Relaxed point defects in Cu3PSe4 (I-42m)

Each is one defect in a periodic cell, named by the atoms that it adds and removes. Nearby atoms may have rearranged, and its site needn't be the most stable one. Unless it was free, the lattice is the bulk crystal's, which may come from another functional.

Cu in place of one P atom (Cu19P5Se24, charge -1, atomic moments summing to 0.8 μB), loosely relaxed in r2SCAN:
48
Lattice="2.7478 -8.2434 -5.4139 2.7478 8.2434 -5.4139 8.2434 -2.7478 5.4139" pbc="T T T"
Cu 5.47 -0.002 -10.736
Cu 5.553 -2.77 -8.127
Cu 8.24 -0.072 -8.147
Cu 5.402 2.759 -8.147
Se 6.825 -1.35 -6.803
Se 4.157 1.331 -6.796
Se 4.192 -4.195 -6.742
Cu 8.17 -2.756 -5.477
P 5.502 -5.518 -5.422
Cu 2.74 -2.751 -5.393
Cu 5.512 0.008 -5.366
P 10.962 -0.021 -5.406
Cu 2.781 2.707 -5.448
Cu 8.261 2.755 -5.375
P 5.505 5.484 -5.392
Se 6.803 -4.161 -4.061
Se 4.119 -1.396 -4.079
Se 9.597 -1.326 -4.115
Se 6.892 1.396 -4.056
Se 4.202 4.138 -4.079
Se 4.176 -6.793 -4.027
Se 12.285 -4.187 -3.982
Cu 8.225 -5.499 -2.711
Cu 5.406 -2.784 -2.705
Cu 10.964 -2.67 -2.703
Cu 2.74 -0.089 -2.721
Cu 8.255 0.048 -2.728
Cu 5.584 2.765 -2.696
Cu 10.992 2.753 -2.697
Se 6.949 -1.456 -1.403
Se 4.058 1.435 -1.417
Se 9.566 -9.571 -1.312
Se 6.917 -6.951 -1.338
Se 4.03 -4.102 -1.316
Se 9.557 -4.056 -1.347
Se 1.411 -1.435 -1.268
Se 9.582 1.431 -1.307
Se 6.956 4.082 -1.284
Cu 5.52 0.009 -0.092
P 8.273 -2.731 -0.007
P 8.265 2.746 0.028
Se 9.534 -6.897 1.299
Se 6.951 -4.043 1.324
Se 4.124 -1.413 1.304
Se 6.909 1.423 1.319
Se 9.599 -1.414 1.363
Cu 5.513 -2.756 2.707
Cu 8.245 -0.002 2.713

P in place of one Se atom (Cu18P7Se23, charge -1), relaxed in r2SCAN:
48
Lattice="2.7478 -8.2434 -5.4139 2.7478 8.2434 -5.4139 8.2434 -2.7478 5.4139" pbc="T T T"
Cu 5.491 -2.748 -8.109
Se 6.82 -1.275 -6.779
Se 4.211 1.324 -6.762
Se 4.203 -4.202 -6.727
Cu 2.755 -2.758 -5.417
Cu 8.229 -2.746 -5.422
P 5.504 -0.002 -5.43
Cu 2.754 2.743 -5.413
Cu 2.875 -8.148 -5.331
P 5.404 -5.595 -5.308
P 4.18 -6.802 -4.08
Se 6.804 -4.175 -4.096
Se 12.336 -4.156 -4.09
Se 4.183 -1.304 -4.088
Se 9.669 -1.311 -4.091
Se 6.807 1.325 -4.079
Se 4.18 4.188 -4.081
Cu 5.431 -8.146 -2.841
Cu 2.83 -5.561 -2.842
Cu 8.216 -5.493 -2.711
Cu 5.494 -2.759 -2.707
Cu 11.002 -2.739 -2.708
Cu 2.748 0.003 -2.7
Cu 8.228 -0.007 -2.716
Cu 5.49 2.748 -2.692
Cu 10.989 2.753 -2.703
Cu 8.241 5.495 -2.704
Se 6.906 -6.963 -1.372
Se 4.029 -4.086 -1.378
Se 9.556 -9.557 -1.323
Se 9.55 -4.057 -1.344
Se 1.447 -1.447 -1.326
Se 6.928 -1.446 -1.326
Se 4.042 1.448 -1.326
Se 9.546 1.433 -1.338
Se 6.946 4.044 -1.326
P 8.247 -8.238 -0.012
Cu 5.494 -5.503 -0.027
P 2.766 -2.759 -0.006
P 8.253 -2.75 -0.005
Cu 5.48 0.01 0.001
P 8.258 2.748 0.018
Se 9.554 -6.92 1.345
Se 6.918 -4.062 1.319
Se 4.063 -1.432 1.347
Se 9.556 -1.427 1.347
Se 6.927 1.44 1.338
Cu 8.248 0.009 2.725
